Relaxed surfaces of RhRu (Pmma)

Miller indices refer to the conventional cell with roughly a = 4.3 Å, b = 2.7 Å, c = 4.7 Å. A slab's termination, or an adsorbate's site, needn't be the most stable one. Unless it was free, the lattice is the bulk crystal's, which may come from another functional.

A (100) slab (8 Rh and 8 Ru atoms), relaxed in r2SCAN:
16
Lattice="2.7004 0 0 0 4.6958 0 0 0 29.4305" pbc="T T F"
Rh 0 0.794 7.241
Ru 1.35 3.069 7.269
Ru 1.35 1.559 9.329
Rh 0 3.917 9.364
Rh 0 0.773 11.499
Ru 1.35 3.11 11.494
Ru 1.35 1.58 13.633
Rh 0 3.92 13.635
Rh 0 0.775 15.796
Ru 1.35 3.116 15.798
Ru 1.35 1.586 17.937
Rh 0 3.923 17.931
Rh 0 0.779 20.067
Ru 1.35 3.137 20.102
Ru 1.35 1.627 22.162
Rh 0 3.902 22.19

A (001) slab (6 Rh and 6 Ru atoms), relaxed in r2SCAN:
12
Lattice="2.7004 0 0 0 4.2887 0 0 0 26.965" pbc="T T F"
Rh 0 3.217 7.34
Ru 1.35 1.072 8.014
Ru 1.35 3.217 9.554
Rh 0 1.072 10.352
Rh 0 3.217 11.905
Ru 1.35 1.072 12.7
Ru 1.35 3.217 14.265
Rh 0 1.072 15.06
Rh 0 3.217 16.613
Ru 1.35 1.072 17.411
Ru 1.35 3.217 18.951
Rh 0 1.072 19.625

A (011) slab (14 Rh and 14 Ru atoms), relaxed in r2SCAN:
28
Lattice="4.2887 0 0 0 5.4169 0 0 0 29.2346" pbc="T T F"
Rh 3.217 4.697 7.33
Ru 3.217 2.081 7.356
Rh 1.072 0.647 7.97
Ru 1.072 3.323 7.959
Ru 3.217 0.701 9.534
Rh 3.217 3.405 9.592
Ru 1.072 2.015 10.271
Rh 1.072 4.744 10.327
Rh 3.217 2.04 11.884
Ru 3.217 4.772 11.912
Rh 1.072 3.39 12.631
Ru 1.072 0.67 12.66
Rh 3.217 0.711 14.248
Ru 3.217 3.425 14.236
Rh 1.072 2.045 14.987
Ru 1.072 4.748 14.999
Ru 3.217 2.086 16.575
Rh 3.217 4.784 16.603
Ru 1.072 3.401 17.322
Rh 1.072 0.716 17.351
Rh 3.217 3.429 18.907
Ru 3.217 0.742 18.964
Rh 1.072 4.769 19.642
Ru 1.072 2.055 19.7
Rh 3.217 2.109 21.265
Ru 3.217 4.85 21.275
Ru 1.072 0.676 21.878
Rh 1.072 3.476 21.904

A (101) slab (10 Rh and 10 Ru atoms), relaxed in r2SCAN:
20
Lattice="2.7004 0 0 0 6.3595 0 0 0 29.701" pbc="T T F"
Ru 1.35 1.549 7.346
Rh 0 3.567 8.268
Rh 0 6.197 8.768
Ru 1.35 1.875 9.797
Ru 1.35 4.478 10.351
Rh 0 0.165 11.426
Rh 0 2.744 11.957
Ru 1.35 4.78 12.991
Ru 1.35 1.012 13.54
Rh 0 3.049 14.581
Rh 0 5.627 15.12
Ru 1.35 1.306 16.16
Ru 1.35 3.896 16.71
Rh 0 5.933 17.744
Rh 0 2.152 18.275
Ru 1.35 4.199 19.35
Ru 1.35 0.442 19.904
Rh 0 2.48 20.933
Rh 0 5.11 21.433
Ru 1.35 0.768 22.355

A (102) slab (14 Rh and 14 Ru atoms), relaxed in r2SCAN:
28
Lattice="2.7004 0 0 0 9.7787 0 0 0 27.0999" pbc="T T F"
Ru 1.35 4.274 7.293
Rh 0 9.236 7.285
Rh 0 6.529 7.547
Ru 1.35 1.68 7.575
Ru 1.35 8.083 9.236
Rh 0 3.198 9.285
Ru 1.35 5.455 9.538
Rh 0 0.581 9.595
Ru 1.35 2.056 11.336
Rh 0 6.956 11.306
Ru 1.35 9.227 11.649
Rh 0 4.347 11.666
Rh 0 0.934 13.396
Ru 1.35 5.832 13.392
Ru 1.35 3.198 13.708
Rh 0 8.096 13.704
Rh 0 4.684 15.433
Ru 1.35 9.583 15.451
Rh 0 2.075 15.794
Ru 1.35 6.974 15.764
Rh 0 8.45 17.505
Ru 1.35 3.575 17.562
Rh 0 5.832 17.815
Ru 1.35 0.947 17.863
Ru 1.35 7.351 19.525
Rh 0 2.502 19.553
Ru 1.35 4.757 19.807
Rh 0 9.574 19.815
